Relaxed structures: Im-3m Na(110) on P2/c GdTaO4(11-1)

12 cells of Na(110) on 3 of GdTaO4(11-1), with [1-1-1] along [101]; the film is strained by −1.3% and −4.3% in the plane and +2.0% along its normal. The learned potential PET-MAD placed the film on the substrate, for up to three pairs of terminations. DFT then relaxed up to 6 Å on each side of the interface, with the rest of the substrate held and the rest of the film rigid, and the same atoms of each slab alone.

The interface (Gd36Na48O144Ta36), relaxed in r2SCAN+rVV10:
264
Lattice="6.959 0 0 3.0629 20.147 0 0 0 43.2" pbc="T T F"
O 2.691 3.651 7.138
O 6.031 10.367 7.138
O 9.372 17.082 7.138
O 5.067 6.422 7.452
O 8.407 13.137 7.452
O 4.789 19.853 7.452
O 6.576 4.017 7.571
O 2.958 10.733 7.571
O 6.298 17.449 7.571
O 4.558 0.164 7.88
O 7.899 6.879 7.88
O 4.28 13.595 7.88
O 6.938 1.599 8.258
Ta 1.391 2.983 8.276
Gd 3.042 6.039 8.274
O 3.32 8.315 8.258
Ta 4.731 9.698 8.276
Gd 6.383 12.755 8.274
O 6.66 15.031 8.258
Ta 8.072 16.414 8.276
Gd 9.724 19.47 8.274
Gd 4.833 2.495 8.354
Ta 6.455 5.742 8.397
Gd 8.173 9.211 8.354
Ta 2.837 12.458 8.397
Gd 4.555 15.927 8.354
Ta 6.178 19.173 8.397
O 2.727 2.035 9.219
O 6.067 8.75 9.219
O 2.449 15.466 9.219
O 1.343 4.57 9.328
O 4.684 11.286 9.328
O 8.024 18.001 9.328
O 4.663 4.595 9.358
O 8.004 11.311 9.358
O 4.386 18.027 9.358
O 6.349 6.176 10.348
O 2.73 12.892 10.348
O 6.071 19.607 10.348
O 2.987 6.365 10.525
O 6.328 13.08 10.525
O 9.669 19.796 10.525
O 5.127 2.012 10.56
O 1.509 8.728 10.56
O 4.85 15.443 10.56
O 0.88 2.491 11.209
O 4.221 9.207 11.209
O 7.561 15.923 11.209
Ta 4.647 5.11 11.253
Ta 7.987 11.825 11.253
Ta 4.369 18.541 11.253
Gd 2.999 1.565 11.391
Gd 6.34 8.281 11.391
Gd 2.721 14.997 11.391
Gd 1.169 4.823 11.54
Gd 4.509 11.539 11.54
Gd 7.85 18.255 11.54
Ta 6.493 1.282 11.619
Ta 2.875 7.997 11.619
Ta 6.215 14.713 11.619
O 3.285 3.913 11.688
O 6.626 10.629 11.688
O 3.007 17.344 11.688
O 1.217 0.072 12.34
O 6.024 4.366 12.284
O 4.557 6.788 12.34
O 2.406 11.081 12.284
O 7.898 13.504 12.34
O 5.747 17.797 12.284
O 4.766 0.2 12.518
O 1.148 6.915 12.518
O 4.488 13.631 12.518
O 6.367 1.757 13.537
O 2.748 8.473 13.537
O 6.089 15.188 13.537
O 2.957 1.885 13.715
O 6.298 8.6 13.715
O 2.679 15.316 13.715
O 1.49 4.307 13.771
O 4.831 11.022 13.771
O 8.171 17.738 13.771
Ta 4.662 0.689 14.436
O 4.215 4.76 14.405
Ta 8.002 7.405 14.436
O 7.556 11.476 14.405
Ta 4.384 14.12 14.436
O 3.938 18.191 14.405
Gd 6.332 3.861 14.569
Gd 2.714 10.577 14.569
Gd 6.054 17.293 14.569
Gd 1.182 0.369 14.665
Gd 4.523 7.085 14.665
Gd 7.864 13.801 14.665
Ta 2.853 3.542 14.797
O 6.64 6.186 14.829
Ta 6.193 10.257 14.797
O 3.021 12.902 14.829
Ta 9.534 16.973 14.797
O 6.362 19.618 14.829
O 4.557 2.346 15.518
O 2.406 6.64 15.462
O 7.898 9.062 15.518
O 5.747 13.355 15.462
O 4.28 15.777 15.518
O 9.087 20.071 15.462
O 1.148 2.474 15.696
O 4.488 9.189 15.696
O 7.829 15.905 15.696
O 2.748 4.031 16.715
O 6.089 10.747 16.715
O 9.43 17.462 16.715
O 6.298 4.158 16.893
O 4.831 6.58 16.949
O 2.679 10.874 16.893
O 8.171 13.296 16.949
O 6.02 17.59 16.893
O 4.553 20.012 16.949
O 4.215 0.318 17.582
Ta 1.044 2.963 17.614
O 7.556 7.034 17.582
Ta 4.384 9.679 17.614
O 3.937 13.749 17.582
Ta 7.725 16.394 17.614
Gd 2.714 6.135 17.747
Gd 6.054 12.851 17.747
Gd 9.395 19.566 17.747
Gd 4.523 2.643 17.843
Gd 7.864 9.359 17.843
Gd 4.245 16.075 17.843
O 6.64 1.744 18.006
Ta 6.193 5.815 17.975
O 3.021 8.46 18.006
Ta 2.575 12.531 17.975
O 6.362 15.176 18.006
Ta 5.916 19.247 17.975
O 2.406 2.198 18.64
O 5.747 8.913 18.64
O 9.087 15.629 18.64
O 0.939 4.62 18.696
O 4.28 11.335 18.696
O 7.62 18.051 18.696
O 4.488 4.747 18.874
O 7.829 11.463 18.874
O 4.211 18.179 18.874
O 6.089 6.305 19.893
O 2.471 13.02 19.893
O 5.811 19.736 19.893
O 4.824 2.158 20.142
O 2.656 6.415 20.083
O 8.163 8.864 20.133
O 6.015 13.133 20.071
O 4.551 15.579 20.121
O 9.339 19.866 20.087
O 0.594 2.599 20.728
O 3.936 9.318 20.715
O 7.273 16.036 20.746
Ta 4.37 5.234 20.778
Ta 7.72 11.963 20.784
Ta 4.106 18.654 20.786
Gd 2.705 1.685 20.945
Gd 6.045 8.41 20.937
Gd 2.442 15.124 20.929
Gd 0.901 4.923 21.023
Gd 4.252 11.644 21.029
Gd 7.597 18.374 21.038
Ta 2.584 8.114 21.142
Ta 5.917 14.816 21.132
Ta 6.197 1.397 21.16
O 2.749 17.446 21.176
O 3.031 4.017 21.267
O 6.381 10.741 21.264
O 0.941 0.171 21.846
O 5.739 4.486 21.817
O 4.29 6.904 21.834
O 2.129 11.205 21.813
O 7.635 13.63 21.849
O 5.471 17.929 21.844
O 4.446 0.361 22.088
O 7.797 7.044 22.075
O 4.214 13.725 22.074
O 2.544 8.61 23.04
O 5.831 15.325 23.019
O 6.187 1.867 23.071
O 2.4 15.377 23.221
O 2.505 1.91 23.313
O 1.143 4.354 23.284
O 5.861 8.677 23.29
O 4.492 11.111 23.31
O 7.919 17.988 23.304
O 3.976 4.967 23.934
Ta 4.371 0.783 24.016
Ta 7.693 7.532 23.979
O 7.328 11.734 23.951
Ta 4.129 14.238 24.012
O 3.698 18.308 24.001
Gd 0.849 0.362 24.116
Gd 6.017 4.026 24.057
Gd 4.183 7.191 24.113
Gd 2.395 10.775 24.052
Gd 7.575 14.051 24.123
Gd 5.842 17.392 24.093
Ta 2.635 3.664 24.219
Ta 6 10.434 24.238
Ta 9.237 17.041 24.308
O 6.312 6.357 24.576
O 2.725 13.101 24.662
O 6.058 19.774 24.673
O 4.362 2.528 24.864
O 2.094 6.746 24.922
O 7.711 9.266 24.853
O 5.737 0.063 25.004
O 5.515 13.523 24.994
O 4.067 15.902 24.984
O 7.602 16.116 25.102
O 2.103 3.756 25.944
O 5.521 10.54 25.979
Na 2.172 5.868 27.025
Na 7.366 9.513 27.146
Na 5.826 12.547 27.054
Na 9.258 19.412 27.127
Na 4.037 2.859 27.17
Na 2.519 12.818 27.175
Na 5.841 19.588 27.219
Na 3.999 9.445 27.301
Na 4.235 16.161 27.257
Na 7.82 16.232 27.341
Na 0.676 2.724 27.393
Na 5.723 6.156 27.386
Na 8.576 11.065 30.127
Na 6.203 14.396 30.1
Na 1.745 0.986 30.243
Na 5.211 1.02 30.156
Na 3.995 7.642 30.217
Na 7.505 7.673 30.211
Na 2.741 14.436 30.243
Na 3.582 17.848 30.16
Na 7.052 17.852 30.239
Na 2.877 4.342 30.287
Na 6.343 4.327 30.264
Na 5.079 11.063 30.322
Na 0.579 2.67 33.217
Na 4.059 2.67 33.217
Na 1.669 6.027 33.217
Na 5.149 6.027 33.217
Na 2.76 9.385 33.217
Na 6.239 9.385 33.217
Na 3.85 12.743 33.217
Na 7.33 12.743 33.217
Na 4.941 16.101 33.217
Na 8.42 16.101 33.217
Na 6.031 19.459 33.217
Na 9.511 19.459 33.217
Na 1.773 0.99 36.161
Na 5.253 0.99 36.161
Na 2.864 4.348 36.161
Na 6.343 4.348 36.161
Na 3.954 7.706 36.161
Na 7.434 7.706 36.161
Na 5.045 11.063 36.161
Na 8.524 11.063 36.161
Na 2.655 14.421 36.161
Na 6.135 14.421 36.161
Na 3.746 17.779 36.161
Na 7.225 17.779 36.161

The strained slab of Im-3m Na(110) alone (Na48), relaxed in r2SCAN+rVV10:
48
Lattice="6.959 0 0 3.0629 20.147 0 0 0 22.4" pbc="T T F"
Na 0.597 2.634 6.766
Na 4.077 2.634 6.766
Na 1.688 5.992 6.766
Na 5.167 5.992 6.766
Na 2.778 9.349 6.766
Na 6.258 9.349 6.766
Na 3.868 12.707 6.766
Na 7.348 12.707 6.766
Na 4.959 16.065 6.766
Na 8.438 16.065 6.766
Na 6.049 19.423 6.766
Na 9.529 19.423 6.766
Na 1.792 0.956 9.712
Na 5.272 0.956 9.712
Na 2.883 4.314 9.712
Na 6.362 4.314 9.712
Na 3.973 7.671 9.712
Na 7.453 7.671 9.712
Na 5.064 11.029 9.712
Na 8.543 11.029 9.712
Na 2.675 14.387 9.712
Na 6.154 14.387 9.712
Na 3.765 17.745 9.712
Na 7.244 17.745 9.712
Na 0.599 2.636 12.69
Na 4.078 2.636 12.69
Na 1.689 5.994 12.69
Na 5.169 5.994 12.69
Na 2.779 9.352 12.69
Na 6.259 9.352 12.69
Na 3.87 12.71 12.69
Na 7.349 12.71 12.69
Na 4.96 16.067 12.69
Na 8.44 16.067 12.69
Na 6.051 19.425 12.69
Na 9.53 19.425 12.69
Na 1.793 0.957 15.634
Na 5.273 0.957 15.634
Na 2.884 4.314 15.634
Na 6.363 4.314 15.634
Na 3.974 7.672 15.634
Na 7.453 7.672 15.634
Na 5.064 11.03 15.634
Na 8.544 11.03 15.634
Na 2.675 14.388 15.634
Na 6.155 14.388 15.634
Na 3.766 17.746 15.634
Na 7.245 17.746 15.634
